Relaxed structures from a DFT study of BuSH adsorbed on fluorinated monoclinic HfO2(-111), with 18.3 F per nm²

They can include metastable forms and reference structures, such as a clean host or a free molecule. Learned potentials proposed many of the starting structures, and made any amorphous part.

A slab (C4F48H10Hf36O48S), relaxed in r2SCAN+rVV10 with the first 48 atoms held:
147
Lattice="11.8704 0 0 -4.9449 11.0328 0 0 0 32" pbc="T T F"
F 9.338 1.95 5.002
F 3.736 5.632 5
F -1.868 9.308 5
F 0.893 5.012 5.549
F 6.496 1.331 5.55
F 7.156 8.689 5.55
F 2.478 2.905 5.79
F 8.741 6.584 5.793
F 3.136 10.257 5.793
F -0.059 2.375 5.91
F 6.208 6.051 5.912
F 0.603 9.726 5.913
F 7.902 3.656 6.112
F 2.297 7.333 6.113
F -3.308 11.009 6.113
F 10.588 0.273 6.436
F 4.982 3.952 6.436
F -0.624 7.63 6.437
O 4.238 0.622 6.831
Hf 9.644 2.478 6.787
O -1.368 4.301 6.831
Hf 4.039 6.155 6.787
O 4.898 7.978 6.832
Hf -1.566 9.832 6.787
Hf 6.326 0.195 7.047
Hf 0.721 3.875 7.045
Hf 6.986 7.552 7.046
Hf 3.796 2.488 7.232
Hf -1.809 6.166 7.234
Hf 4.457 9.844 7.234
F 8.348 0.873 7.5
F 2.743 4.551 7.499
F -2.862 8.229 7.502
Hf 0.484 0.349 7.714
Hf 6.749 4.027 7.713
Hf 1.143 7.705 7.713
F 1.806 2.053 7.871
O 5.873 2.157 7.941
F 8.072 5.729 7.873
O 0.267 5.835 7.941
F 2.467 9.407 7.875
O 6.533 9.512 7.942
O -0.677 2.062 8.205
O 5.588 5.74 8.205
O -0.017 9.419 8.206
O 8.494 3.226 8.455
O 2.889 6.904 8.455
O -2.716 10.583 8.455
O 3.814 2.918 9.164
O -1.793 6.591 9.186
O 4.474 10.265 9.175
O 6.605 0.201 9.479
O 0.992 3.885 9.485
O 7.274 7.566 9.509
O 0.217 0.247 9.818
O 6.477 3.932 9.816
O 0.869 7.607 9.82
Hf 5.509 1.97 10.083
Hf -0.111 5.659 10.122
Hf 6.152 9.336 10.113
O 4.204 0.423 10.246
Hf -0.293 2.313 10.286
O -1.395 4.095 10.28
Hf 5.981 6.003 10.302
O 4.864 7.779 10.263
Hf 0.373 9.672 10.296
O 9.63 1.684 10.511
Hf 8.526 3.462 10.506
O 4.038 5.365 10.548
Hf 2.926 7.148 10.513
O -1.578 9.04 10.545
Hf -2.671 10.832 10.495
Hf 8.365 0.127 10.728
Hf 2.747 3.808 10.703
Hf -2.838 7.466 10.747
O 1.759 1.851 10.981
O 8.034 5.521 10.991
O 2.428 9.205 10.98
O 7.238 1.896 11.332
O 1.65 5.582 11.335
O -3.96 9.262 11.368
O 4.426 2.844 11.624
O -1.185 6.51 11.7
O 5.117 10.238 11.659
O -0.277 2.515 12.345
O 6.047 6.329 12.347
O 0.414 9.983 12.334
O 2.612 0.037 12.6
O 8.871 3.66 12.586
O 3.274 7.39 12.624
O 2.374 3.613 12.835
F 6.4 3.764 12.906
O -3.219 7.282 12.915
F 0.811 7.45 12.903
O 3.022 10.988 12.862
Hf 1.478 1.768 13.076
Hf 7.755 5.425 13.069
Hf 2.135 9.134 13.061
F 0.16 0.025 13.167
F 5.49 1.249 13.324
F -0.036 4.868 13.34
F 6.152 8.691 13.438
Hf 4.428 3.287 13.562
Hf -3.572 9.277 13.593
Hf 7.524 1.952 13.712
Hf 2 5.6 13.713
Hf -1.103 6.957 13.705
Hf 5.043 10.665 13.669
O -1.532 8.858 13.832
O 4.089 5.178 13.851
O 9.577 1.535 13.957
Hf -1.403 3.316 14.015
Hf 4.887 7.028 14.063
Hf -0.735 10.7 14.053
F -2.296 5.366 14.23
F 3.245 1.805 14.366
F 3.844 9.149 14.379
F 0.364 2.219 14.692
F 6.638 5.84 14.69
F 0.981 9.472 14.683
F 8.24 3.462 14.884
F -2.825 10.701 14.904
F 5.738 2.916 15.015
F 0.443 6.506 14.965
F 2.861 6.984 14.965
F 7.354 0.812 15.224
F 1.951 4.41 15.21
F 7.891 8.387 15.219
F 5.963 10.491 15.337
F 4.546 0.155 15.843
F -1.153 3.827 15.835
F 5.229 7.497 15.863
H 8.529 5.377 16.401
S -1.79 7.206 16.513
H -0.858 6.306 16.872
H 7.791 6.877 16.989
C 8.652 6.216 17.08
H 6.91 4.01 17.185
H 8.127 3.085 18.06
C 7.262 3.743 18.182
H -2.15 5.059 18.534
C 8.85 5.725 18.504
H 6.469 3.166 18.659
C 7.618 4.972 19.011
H 6.766 5.659 19.042
H -2.805 6.573 19.159
H 7.811 4.675 20.046

A slab (C4F48H10Hf36O48S), relaxed in r2SCAN+rVV10 with the first 48 atoms held:
147
Lattice="11.8704 0 0 -4.9449 11.0328 0 0 0 32" pbc="T T F"
F 9.338 1.95 5.002
F 3.736 5.632 5
F -1.868 9.308 5
F 0.893 5.012 5.549
F 6.496 1.331 5.55
F 7.156 8.689 5.55
F 2.478 2.905 5.79
F 8.741 6.584 5.793
F 3.136 10.257 5.793
F -0.059 2.375 5.91
F 6.208 6.051 5.912
F 0.603 9.726 5.913
F 7.902 3.656 6.112
F 2.297 7.333 6.113
F -3.308 11.009 6.113
F 10.588 0.273 6.436
F 4.982 3.952 6.436
F -0.624 7.63 6.437
O 4.238 0.622 6.831
Hf 9.644 2.478 6.787
O -1.368 4.301 6.831
Hf 4.039 6.155 6.787
O 4.898 7.978 6.832
Hf -1.566 9.832 6.787
Hf 6.326 0.195 7.047
Hf 0.721 3.875 7.045
Hf 6.986 7.552 7.046
Hf 3.796 2.488 7.232
Hf -1.809 6.166 7.234
Hf 4.457 9.844 7.234
F 8.348 0.873 7.5
F 2.743 4.551 7.499
F -2.862 8.229 7.502
Hf 0.484 0.349 7.714
Hf 6.749 4.027 7.713
Hf 1.143 7.705 7.713
F 1.806 2.053 7.871
O 5.873 2.157 7.941
F 8.072 5.729 7.873
O 0.267 5.835 7.941
F 2.467 9.407 7.875
O 6.533 9.512 7.942
O -0.677 2.062 8.205
O 5.588 5.74 8.205
O -0.017 9.419 8.206
O 8.494 3.226 8.455
O 2.889 6.904 8.455
O -2.716 10.583 8.455
O 3.812 2.91 9.172
O -1.792 6.596 9.166
O 4.472 10.266 9.187
O 6.613 0.209 9.508
O 0.998 3.88 9.477
O 7.258 7.563 9.489
O 0.209 0.251 9.821
O 6.481 3.924 9.816
O 0.872 7.611 9.816
Hf 5.49 1.981 10.11
Hf -0.096 5.648 10.084
Hf 6.155 9.336 10.124
O -1.402 4.101 10.247
O 4.205 0.423 10.262
Hf -0.29 2.317 10.291
Hf 5.972 5.989 10.287
O 4.872 7.774 10.289
Hf 0.378 9.679 10.306
O 9.629 1.685 10.54
Hf 8.537 3.475 10.493
O 4.023 5.364 10.509
Hf 2.92 7.143 10.509
O -1.567 9.04 10.547
Hf -2.677 10.823 10.511
Hf 8.37 0.11 10.747
Hf 2.758 3.808 10.724
Hf -2.858 7.482 10.706
O 1.767 1.852 10.973
O 8.025 5.527 10.982
O 2.429 9.2 10.999
O 1.632 5.577 11.331
O -3.953 9.259 11.34
O 7.247 1.903 11.367
O -1.178 6.522 11.628
O 4.45 2.882 11.654
O 5.088 10.203 11.701
O -0.254 2.614 12.329
O 5.984 6.174 12.347
O 0.44 10 12.351
O 2.62 0.038 12.615
O 8.877 3.709 12.597
O 3.265 7.341 12.59
O -3.233 7.28 12.839
F 0.153 0.093 12.931
O 2.359 3.636 12.858
F 0.793 7.442 12.915
O 3.046 10.96 12.916
Hf 1.48 1.778 13.05
F 6.416 3.697 13.148
Hf 7.739 5.435 13.08
Hf 2.147 9.102 13.087
F -0.112 4.919 13.325
F 6.222 8.523 13.299
F 5.48 1.332 13.43
Hf 7.62 1.92 13.592
Hf -1.179 6.966 13.565
Hf 4.379 3.312 13.663
Hf 1.919 5.632 13.723
Hf -3.623 9.263 13.708
Hf 5.154 10.644 13.704
O 9.666 1.51 13.852
O -1.53 8.856 13.861
Hf -1.402 3.347 14.04
O 3.968 5.212 13.965
Hf 4.862 6.995 14.016
Hf -0.728 10.703 14.062
F 3.974 9.052 14.241
F 3.177 1.798 14.377
F -2.349 5.47 14.367
F 0.336 2.149 14.671
F 6.627 5.885 14.694
F 1.028 9.534 14.698
F 8.342 3.36 14.892
F 2.636 7.143 14.887
F -2.794 10.676 14.947
F 0.128 6.582 15.018
F 6.664 10.11 14.956
F 7.21 1.022 15.211
F 1.743 4.485 15.229
F 8.209 8.076 15.212
F 5.308 3.127 15.326
F 5.145 7.526 15.821
F 4.512 0.136 15.866
F -1.126 3.746 15.867
S 4.308 10.777 16.534
H 0.078 0.844 16.576
H 9.138 1.058 16.792
H 2.417 1.526 17.195
H 6.173 9.507 17.196
C -0.132 0.523 17.596
C 5.764 10.44 17.586
H -3.377 10.254 17.716
H -0.543 1.397 18.115
C 1.179 0.095 18.249
C 2.21 1.215 18.222
H 5.374 10.24 18.585
H 3.156 0.898 18.661
H 1.855 2.091 18.77
H -3.951 10.809 19.281

A slab (C4F48H10Hf36O48S), relaxed in r2SCAN+rVV10 with the first 48 atoms held:
147
Lattice="11.8704 0 0 -4.9449 11.0328 0 0 0 32" pbc="T T F"
F 9.338 1.95 5.002
F 3.736 5.632 5
F -1.868 9.308 5
F 0.893 5.012 5.549
F 6.496 1.331 5.55
F 7.156 8.689 5.55
F 2.478 2.905 5.79
F 8.741 6.584 5.793
F 3.136 10.257 5.793
F -0.059 2.375 5.91
F 6.208 6.051 5.912
F 0.603 9.726 5.913
F 7.902 3.656 6.112
F 2.297 7.333 6.113
F -3.308 11.009 6.113
F 10.588 0.273 6.436
F 4.982 3.952 6.436
F -0.624 7.63 6.437
O 4.238 0.622 6.831
Hf 9.644 2.478 6.787
O -1.368 4.301 6.831
Hf 4.039 6.155 6.787
O 4.898 7.978 6.832
Hf -1.566 9.832 6.787
Hf 6.326 0.195 7.047
Hf 0.721 3.875 7.045
Hf 6.986 7.552 7.046
Hf 3.796 2.488 7.232
Hf -1.809 6.166 7.234
Hf 4.457 9.844 7.234
F 8.348 0.873 7.5
F 2.743 4.551 7.499
F -2.862 8.229 7.502
Hf 0.484 0.349 7.714
Hf 6.749 4.027 7.713
Hf 1.143 7.705 7.713
F 1.806 2.053 7.871
O 5.873 2.157 7.941
F 8.072 5.729 7.873
O 0.267 5.835 7.941
F 2.467 9.407 7.875
O 6.533 9.512 7.942
O -0.677 2.062 8.205
O 5.588 5.74 8.205
O -0.017 9.419 8.206
O 8.494 3.226 8.455
O 2.889 6.904 8.455
O -2.716 10.583 8.455
O 3.812 2.913 9.185
O -1.792 6.588 9.174
O 4.475 10.275 9.166
O 6.597 0.208 9.487
O 1.008 3.888 9.508
O 7.265 7.556 9.48
O 0.212 0.254 9.817
O 6.474 3.93 9.82
O 0.877 7.603 9.816
Hf 5.494 1.981 10.123
Hf -0.114 5.659 10.111
Hf 6.169 9.325 10.085
O 4.864 7.778 10.245
O 4.21 0.418 10.282
Hf -0.285 2.326 10.301
O -1.402 4.102 10.262
Hf 5.978 5.995 10.295
Hf 0.367 9.668 10.287
O 9.643 1.688 10.548
Hf 8.53 3.47 10.513
O 4.027 5.363 10.544
Hf 2.933 7.155 10.494
O -1.581 9.04 10.511
Hf -2.684 10.818 10.507
Hf 8.352 0.131 10.705
Hf 2.768 3.789 10.746
Hf -2.846 7.482 10.728
O 1.768 1.845 10.991
O 8.033 5.528 10.979
O 2.419 9.207 10.982
O 7.255 1.905 11.336
O -3.972 9.252 11.333
O 1.645 5.585 11.366
O 5.086 10.2 11.626
O 4.419 2.833 11.701
O -1.149 6.56 11.657
O -0.22 2.652 12.346
O 6.018 6.304 12.333
O 0.383 9.872 12.346
O 8.879 3.713 12.623
O 3.271 7.392 12.599
O -2.34 11.019 12.589
O 3.034 10.969 12.837
F 0.136 0.087 12.909
O 2.385 3.606 12.915
F 6.415 3.771 12.908
O -3.244 7.31 12.861
Hf 1.489 1.749 13.069
Hf 7.739 5.456 13.06
Hf 2.138 9.123 13.077
F 0.819 7.381 13.166
F 5.566 1.191 13.339
F 6.151 8.604 13.325
F -0.115 5.015 13.433
Hf 2.034 5.603 13.587
Hf 5.089 10.643 13.565
Hf 7.602 1.921 13.716
Hf 4.5 3.279 13.707
Hf -1.223 6.986 13.668
Hf -3.686 9.306 13.715
O 4.072 5.181 13.83
O 9.693 1.501 13.853
O -1.632 8.889 13.951
Hf -0.743 10.671 14.016
Hf -1.381 3.352 14.058
Hf 4.869 7.023 14.053
F 3.304 1.691 14.239
F -2.424 5.471 14.378
F 3.906 9.16 14.366
F 0.371 2.163 14.689
F 6.584 5.793 14.683
F 1.024 9.571 14.692
F 2.781 7.025 14.901
F -2.962 10.806 14.894
F 6.042 2.823 14.969
F 8.463 3.308 14.964
F 6.402 10.271 15.017
F 7.555 0.73 15.212
F 1.617 4.722 15.215
F 8.016 8.16 15.222
F -0.307 6.816 15.338
F 4.463 0.152 15.833
F 5.206 7.509 15.843
F -1.037 3.824 15.857
S 3.8 3.557 16.515
H 2.462 1.563 16.553
H 1.514 3.057 16.727
H 4.764 2.711 16.917
C 2.398 2.523 17.066
H -0.237 1.796 17.499
H 1.51 0.363 18.554
C -0.11 1.786 18.583
C 2.392 2.326 18.572
H 3.363 1.939 18.898
H -0.329 2.793 18.944
H 11.009 1.111 18.993
C 1.292 1.345 18.987
H 2.246 3.291 19.066
H 1.342 1.221 20.072

A slab (C4F48H10Hf36O48S), relaxed in r2SCAN+rVV10 with the first 48 atoms held:
147
Lattice="11.8704 0 0 -4.9449 11.0328 0 0 0 32" pbc="T T F"
F 9.338 1.95 5.002
F 3.736 5.632 5
F -1.868 9.308 5
F 0.893 5.012 5.549
F 6.496 1.331 5.55
F 7.156 8.689 5.55
F 2.478 2.905 5.79
F 8.741 6.584 5.793
F 3.136 10.257 5.793
F -0.059 2.375 5.91
F 6.208 6.051 5.912
F 0.603 9.726 5.913
F 7.902 3.656 6.112
F 2.297 7.333 6.113
F -3.308 11.009 6.113
F 10.588 0.273 6.436
F 4.982 3.952 6.436
F -0.624 7.63 6.437
O 4.238 0.622 6.831
Hf 9.644 2.478 6.787
O -1.368 4.301 6.831
Hf 4.039 6.155 6.787
O 4.898 7.978 6.832
Hf -1.566 9.832 6.787
Hf 6.326 0.195 7.047
Hf 0.721 3.875 7.045
Hf 6.986 7.552 7.046
Hf 3.796 2.488 7.232
Hf -1.809 6.166 7.234
Hf 4.457 9.844 7.234
F 8.348 0.873 7.5
F 2.743 4.551 7.499
F -2.862 8.229 7.502
Hf 0.484 0.349 7.714
Hf 6.749 4.027 7.713
Hf 1.143 7.705 7.713
F 1.806 2.053 7.871
O 5.873 2.157 7.941
F 8.072 5.729 7.873
O 0.267 5.835 7.941
F 2.467 9.407 7.875
O 6.533 9.512 7.942
O -0.677 2.062 8.205
O 5.588 5.74 8.205
O -0.017 9.419 8.206
O 8.494 3.226 8.455
O 2.889 6.904 8.455
O -2.716 10.583 8.455
O 3.813 2.909 9.171
O -1.793 6.599 9.164
O 4.469 10.265 9.192
O 6.616 0.206 9.515
O 0.996 3.878 9.473
O 7.256 7.563 9.49
O 0.209 0.253 9.821
O 6.482 3.923 9.816
O 0.874 7.615 9.816
Hf 5.49 1.98 10.114
Hf -0.099 5.648 10.081
Hf 6.154 9.341 10.129
O -1.403 4.098 10.245
O 4.207 0.422 10.263
Hf -0.29 2.316 10.29
Hf 5.974 5.989 10.283
O 4.874 7.774 10.297
Hf 0.381 9.679 10.313
O 9.628 1.682 10.541
Hf 8.537 3.47 10.49
O 4.025 5.364 10.506
Hf 2.919 7.143 10.506
Hf -2.676 10.825 10.513
O -1.564 9.042 10.553
Hf 2.759 3.809 10.721
Hf -2.86 7.487 10.706
Hf 8.371 0.105 10.761
O 1.765 1.856 10.973
O 8.029 5.523 10.984
O 2.436 9.197 11.018
O 1.627 5.575 11.321
O -3.952 9.267 11.337
O 7.247 1.9 11.373
O -1.185 6.519 11.621
O 4.451 2.886 11.655
O 5.092 10.21 11.71
O -0.26 2.605 12.332
O 5.993 6.168 12.344
O 0.45 10.008 12.356
O 2.624 0.052 12.614
O 8.886 3.695 12.592
O 3.256 7.304 12.58
O -3.236 7.286 12.839
O 2.36 3.645 12.856
F 0.777 7.452 12.891
F 0.16 0.094 12.957
Hf 1.485 1.784 13.048
O 3.051 10.962 12.953
Hf 7.754 5.427 13.079
Hf 2.144 9.086 13.106
F 6.418 3.701 13.156
F -0.107 4.928 13.312
F 6.256 8.533 13.313
F 5.483 1.348 13.438
Hf 7.63 1.93 13.601
Hf -1.186 6.982 13.556
Hf 4.375 3.326 13.668
Hf 1.913 5.653 13.705
Hf -3.62 9.273 13.73
Hf 5.159 10.651 13.723
O 9.672 1.515 13.924
O -1.53 8.872 13.856
Hf -1.392 3.358 14.035
O 3.955 5.227 13.985
Hf 4.882 6.984 13.983
Hf -0.725 10.72 14.064
F 4.018 9.001 14.165
F 3.178 1.81 14.377
F -2.343 5.478 14.353
F 0.355 2.184 14.674
F 6.644 5.896 14.688
F 1.028 9.562 14.706
F 2.549 7.227 14.841
F 8.342 3.411 14.879
F 0.099 6.597 15.014
F 6.659 10.134 15
F -2.789 10.692 14.95
F 1.74 4.527 15.229
F 8.224 8.079 15.223
F 7.172 1.135 15.256
F 5.277 3.168 15.344
F 5.096 7.473 15.812
F 4.513 0.157 15.866
F -1.106 3.803 15.852
S 4.081 10.553 16.394
H -0.383 1.268 16.621
H 5.008 9.673 16.818
H 9.07 1.806 16.964
C 9.527 0.933 17.434
H 1.291 2.89 17.498
C 11.027 1.091 17.594
H 11.46 0.16 17.975
H -1.059 3.131 18.238
H 9.031 0.783 18.395
C -0.493 2.244 18.532
C 0.996 2.558 18.495
H 1.594 1.679 18.748
H 1.252 3.351 19.199
H -0.805 1.99 19.551

A slab (C4F48H10Hf36O48S), relaxed in r2SCAN+rVV10 with the first 48 atoms held:
147
Lattice="11.8704 0 0 -4.9449 11.0328 0 0 0 32" pbc="T T F"
F 9.338 1.95 5.002
F 3.736 5.632 5
F -1.868 9.308 5
F 0.893 5.012 5.549
F 6.496 1.331 5.55
F 7.156 8.689 5.55
F 2.478 2.905 5.79
F 8.741 6.584 5.793
F 3.136 10.257 5.793
F -0.059 2.375 5.91
F 6.208 6.051 5.912
F 0.603 9.726 5.913
F 7.902 3.656 6.112
F 2.297 7.333 6.113
F -3.308 11.009 6.113
F 10.588 0.273 6.436
F 4.982 3.952 6.436
F -0.624 7.63 6.437
O 4.238 0.622 6.831
Hf 9.644 2.478 6.787
O -1.368 4.301 6.831
Hf 4.039 6.155 6.787
O 4.898 7.978 6.832
Hf -1.566 9.832 6.787
Hf 6.326 0.195 7.047
Hf 0.721 3.875 7.045
Hf 6.986 7.552 7.046
Hf 3.796 2.488 7.232
Hf -1.809 6.166 7.234
Hf 4.457 9.844 7.234
F 8.348 0.873 7.5
F 2.743 4.551 7.499
F -2.862 8.229 7.502
Hf 0.484 0.349 7.714
Hf 6.749 4.027 7.713
Hf 1.143 7.705 7.713
F 1.806 2.053 7.871
O 5.873 2.157 7.941
F 8.072 5.729 7.873
O 0.267 5.835 7.941
F 2.467 9.407 7.875
O 6.533 9.512 7.942
O -0.677 2.062 8.205
O 5.588 5.74 8.205
O -0.017 9.419 8.206
O 8.494 3.226 8.455
O 2.889 6.904 8.455
O -2.716 10.583 8.455
O 3.811 2.908 9.172
O -1.79 6.595 9.166
O 4.473 10.265 9.187
O 6.613 0.209 9.508
O 0.998 3.881 9.481
O 7.258 7.564 9.487
O 0.209 0.25 9.821
O 6.48 3.922 9.816
O 0.871 7.609 9.816
Hf 5.489 1.98 10.109
Hf -0.096 5.649 10.086
Hf 6.155 9.336 10.124
O -1.402 4.101 10.248
O 4.205 0.422 10.267
Hf -0.29 2.316 10.292
Hf 5.97 5.989 10.285
O 4.871 7.774 10.283
Hf 0.378 9.678 10.308
O 9.628 1.684 10.539
Hf 8.537 3.474 10.492
O 4.019 5.365 10.507
Hf 2.92 7.146 10.51
O -1.568 9.04 10.547
Hf -2.677 10.823 10.513
Hf 8.37 0.105 10.746
Hf 2.758 3.808 10.726
Hf -2.859 7.483 10.703
O 1.765 1.849 10.976
O 8.021 5.528 10.975
O 2.426 9.199 10.998
O 1.633 5.58 11.339
O -3.955 9.259 11.342
O 7.246 1.902 11.368
O -1.179 6.521 11.628
O 4.451 2.887 11.654
O 5.089 10.198 11.702
O -0.251 2.616 12.33
O 5.975 6.17 12.343
O 0.44 9.994 12.354
O 2.618 0.039 12.617
O 8.867 3.717 12.598
O 3.277 7.363 12.592
O -3.237 7.278 12.83
F 0.153 0.084 12.936
O 2.355 3.631 12.858
F 0.791 7.435 12.92
O 3.043 10.949 12.906
Hf 1.477 1.774 13.054
Hf 7.731 5.44 13.071
Hf 2.147 9.1 13.097
F 6.416 3.693 13.157
F -0.123 4.915 13.324
F 6.208 8.517 13.306
F 5.467 1.33 13.418
Hf 7.614 1.908 13.579
Hf -1.187 6.96 13.567
Hf 4.375 3.31 13.664
Hf 1.908 5.625 13.721
Hf -3.625 9.254 13.71
Hf 5.156 10.641 13.706
O 9.661 1.508 13.789
O -1.533 8.852 13.852
Hf -1.41 3.34 14.034
O 3.957 5.211 13.96
Hf 4.853 6.994 14.024
Hf -0.73 10.698 14.061
F 3.961 9.081 14.3
F 3.17 1.799 14.381
F -2.363 5.462 14.368
F 0.315 2.113 14.674
F 6.624 5.882 14.689
F 1.016 9.52 14.703
F 8.355 3.312 14.904
F 2.617 7.145 14.876
F 0.114 6.575 15.022
F 6.67 10.088 14.963
F -2.792 10.664 14.95
F 7.191 0.974 15.182
F 1.724 4.474 15.222
F 8.223 8.046 15.198
F 5.308 3.122 15.325
F 5.105 7.461 15.843
F 4.514 0.14 15.862
F -1.123 3.738 15.862
S 4.585 10.975 16.566
H -0.069 0.771 16.673
H 8.752 1.028 16.652
C 11.018 0.632 17.416
H 6.341 8.907 17.427
H -3.93 9.615 17.375
H 10.716 1.612 17.78
C 7.092 9.419 18.037
C 6.536 10.747 18.534
H 7.923 7.566 18.792
H 0.389 0.252 19.089
C 7.524 8.506 19.175
H 5.712 10.576 19.234
H 6.682 8.268 19.828
H -3.572 8.975 19.786
